Relaxed surfaces of BaSrPb2O6 (Fm-3m)

Miller indices refer to the conventional cell with roughly a = 8.6 Å. A slab's termination, or an adsorbate's site, needn't be the most stable one. Unless it was free, the lattice is the bulk crystal's, which may come from another functional.

A (110) slab (4 Ba, 24 O, 8 Pb and 4 Sr atoms), relaxed in r2SCAN with the first 16 atoms held:
40
Lattice="6.0257 0 0 0 8.5217 0 0 0 27.8515" pbc="T T F"
O 0 0 12.419
Sr 3.013 0 12.419
Pb 0 2.13 12.419
O 0 4.261 12.419
Ba 3.013 4.261 12.419
Pb 0 6.391 12.419
O 1.506 2.13 13.926
O 4.519 2.13 13.926
O 1.506 6.391 13.926
O 4.519 6.391 13.926
Ba 0 0 15.432
O 3.013 0 15.432
Pb 3.013 2.13 15.432
Sr 0 4.261 15.432
O 3.013 4.261 15.432
Pb 3.013 6.391 15.432
O 1.142 2.271 8.421
O 1.142 6.251 8.421
Ba 0.065 0 9.394
O 3.334 0 9.398
Pb 2.908 2.151 9.428
O 3.458 4.261 9.407
Pb 2.908 6.371 9.428
Sr 5.977 4.261 9.459
O 4.775 2.162 10.579
O 4.775 6.36 10.579
O 1.847 2.011 11.28
O 1.847 6.51 11.28
O 4.86 2.25 16.572
O 4.86 6.272 16.572
O 1.763 2.099 17.273
O 1.763 6.423 17.273
O 0.445 0 18.444
Sr 2.964 0 18.393
Pb 5.921 2.11 18.424
Pb 5.921 6.412 18.424
O 0.321 4.261 18.453
Ba 3.078 4.261 18.458
O 4.155 1.99 19.43
O 4.155 6.532 19.43

A (110) slab (4 Ba, 24 O, 8 Pb and 4 Sr atoms), relaxed in r2SCAN with the first 20 atoms held:
40
Lattice="6.0257 0 0 0 8.5217 0 0 0 26.3451" pbc="T T F"
O 0 0 10.913
Sr 3.013 0 10.913
Pb 0 2.13 10.913
O 0 4.261 10.913
Ba 3.013 4.261 10.913
Pb 0 6.391 10.913
O 1.506 2.13 12.419
O 4.519 2.13 12.419
O 1.506 6.391 12.419
O 4.519 6.391 12.419
Ba 0 0 13.926
O 3.013 0 13.926
Pb 3.013 2.13 13.926
Sr 0 4.261 13.926
O 3.013 4.261 13.926
Pb 3.013 6.391 13.926
O 1.506 2.13 15.432
O 4.519 2.13 15.432
O 1.506 6.391 15.432
O 4.519 6.391 15.432
Pb 3.013 2.101 7.718
Pb 3.013 6.421 7.718
O 3.013 4.261 8.107
Ba 0 0 8.292
Sr 0 4.261 8.446
O 3.013 0 8.525
O 1.379 2.22 9.24
O 4.647 2.22 9.24
O 1.379 6.301 9.24
O 4.647 6.301 9.24
Sr 3.013 0 16.784
Ba 3.013 4.261 16.95
O 0 0 17.011
Pb 0 2.12 17.007
Pb 0 6.402 17.007
O 0 4.261 17.133
O 2.332 1.937 18.325
O 3.693 1.937 18.325
O 2.332 6.585 18.325
O 3.693 6.585 18.325

A (100) slab (3 Ba, 18 O, 6 Pb and 3 Sr atoms), relaxed in r2SCAN with the first 10 atoms held:
30
Lattice="6.0257 0 0 0 6.0257 0 0 0 26.4521" pbc="T T F"
Pb 3.013 0 12.161
O 1.506 1.506 12.161
O 4.519 1.506 12.161
Pb 0 3.013 12.161
O 1.506 4.519 12.161
O 4.519 4.519 12.161
Sr 0 0 14.291
O 3.013 0 14.291
O 0 3.013 14.291
Ba 3.013 3.013 14.291
Pb 3.013 0 7.902
Pb 0 3.013 7.902
O 1.536 1.536 8.085
O 4.489 1.536 8.085
O 1.536 4.489 8.085
O 4.489 4.489 8.085
Sr 3.013 3.013 9.859
Ba 0 0 10.026
O 3.013 0 10.03
O 0 3.013 10.03
Pb 3.013 0 16.444
O 1.519 1.519 16.416
O 4.507 1.519 16.416
Pb 0 3.013 16.444
O 1.519 4.507 16.416
O 4.507 4.507 16.416
Sr 3.013 3.013 18.075
Ba 0 0 18.353
O 3.013 0 18.558
O 0 3.013 18.558

A (210) slab (6 Ba, 36 O, 12 Pb and 6 Sr atoms), relaxed in r2SCAN with the first 20 atoms held:
60
Lattice="8.5217 0 0 -4.2608 9.5275 0 0 0 26.2803" pbc="T T F"
O 2.13 2.858 11.711
O 6.391 2.858 11.711
Ba 0 7.622 11.711
Sr 4.261 7.622 11.711
O 2.13 0 12.664
O 6.391 0 12.664
Pb -2.13 4.764 12.664
O 0 4.764 12.664
Pb 2.13 4.764 12.664
O 4.261 4.764 12.664
Ba 0 1.906 13.617
Sr 4.261 1.906 13.617
O -2.13 6.669 13.617
O 2.13 6.669 13.617
O 2.13 3.811 14.569
O 6.391 3.811 14.569
Pb -2.13 8.575 14.569
O 0 8.575 14.569
Pb 2.13 8.575 14.569
O 4.261 8.575 14.569
Ba 4.261 9.447 8.133
Sr 0 9.509 8.39
O -1.988 4.504 8.458
O 1.988 4.504 8.458
O 4.261 6.845 8.529
O 0 7.048 8.473
O 2.055 1.701 8.825
O 6.467 1.701 8.825
Pb -2.092 6.479 8.875
Pb 2.092 6.479 8.875
O -2.099 8.548 9.354
O 2.099 8.548 9.354
Sr 0 3.461 9.483
Ba 4.261 3.712 9.684
O 0 0.561 10.722
O 4.261 0.781 10.706
Pb 2.11 0.927 10.77
Pb 6.412 0.927 10.77
O -2.263 6.126 10.973
O 2.263 6.126 10.973
O 2.243 1.078 15.213
O 6.278 1.078 15.213
Sr 0 5.364 15.3
Ba 4.261 5.616 15.403
O 0 2.842 16.138
O 4.261 2.964 16.262
Pb 2.118 2.88 16.578
Pb 6.403 2.88 16.578
O -2.245 8.064 16.707
O 2.245 8.064 16.707
O -1.966 5.038 16.997
O 1.966 5.038 16.997
Sr 0 0.177 17.233
Ba 4.261 0.204 17.322
O 2.017 1.469 18.071
O 6.505 1.469 18.071
Pb -2.106 6.674 18.293
Pb 2.106 6.674 18.293
O 4.261 7.035 18.586
O 0 7.174 18.676

A (211) slab (6 Ba, 36 O, 12 Pb and 6 Sr atoms), relaxed in r2SCAN with the first 24 atoms held:
60
Lattice="6.0257 0 0 0 14.76 0 0 0 26.2369" pbc="T T F"
O 1.506 0 11.379
O 4.519 0 11.379
O 1.506 7.38 11.379
O 4.519 7.38 11.379
Pb 3.013 1.23 12.249
O 0 4.92 12.249
Ba 3.013 4.92 12.249
Pb 3.013 8.61 12.249
O 0 12.3 12.249
Sr 3.013 12.3 12.249
O 1.506 2.46 13.118
O 4.519 2.46 13.118
O 1.506 9.84 13.118
O 4.519 9.84 13.118
Ba 0 0 13.988
O 3.013 0 13.988
Pb 0 3.69 13.988
Sr 0 7.38 13.988
O 3.013 7.38 13.988
Pb 0 11.07 13.988
O 1.506 4.92 14.858
O 4.519 4.92 14.858
O 1.506 12.3 14.858
O 4.519 12.3 14.858
O 3.247 2.35 7.442
O 2.796 9.66 7.503
Ba 2.841 0.22 8.795
Pb 3.207 3.767 8.803
Pb 2.879 11.15 8.785
O 0.107 7.495 8.937
O 0.091 0.224 8.978
Sr 2.718 7.672 8.971
O 0.998 11.847 9.428
O 2.198 5.348 9.599
O 5.093 4.231 9.66
O 3.914 12.619 9.774
O 2.666 2.447 10.442
Pb 0.017 6.047 10.389
Pb 5.977 13.482 10.387
O 3.062 9.812 10.456
Ba 5.973 9.643 10.633
Sr 0.063 2.149 10.737
Sr 3.076 2.771 15.5
Ba 2.96 10.037 15.604
O 5.679 2.473 15.795
Pb 2.964 6.198 15.85
O 0.049 9.868 15.781
Pb 3.03 13.633 15.848
O 0.901 7.061 16.463
O 2.08 0.689 16.576
O 5.21 14.332 16.638
O 4.011 7.833 16.808
O 3.104 4.696 17.259
Sr 5.731 12.008 17.266
O 3.119 12.185 17.299
Pb 0.194 1.153 17.434
Ba 5.854 4.7 17.442
Pb 5.892 8.53 17.452
O 5.809 10.02 18.734
O 0.234 2.57 18.795
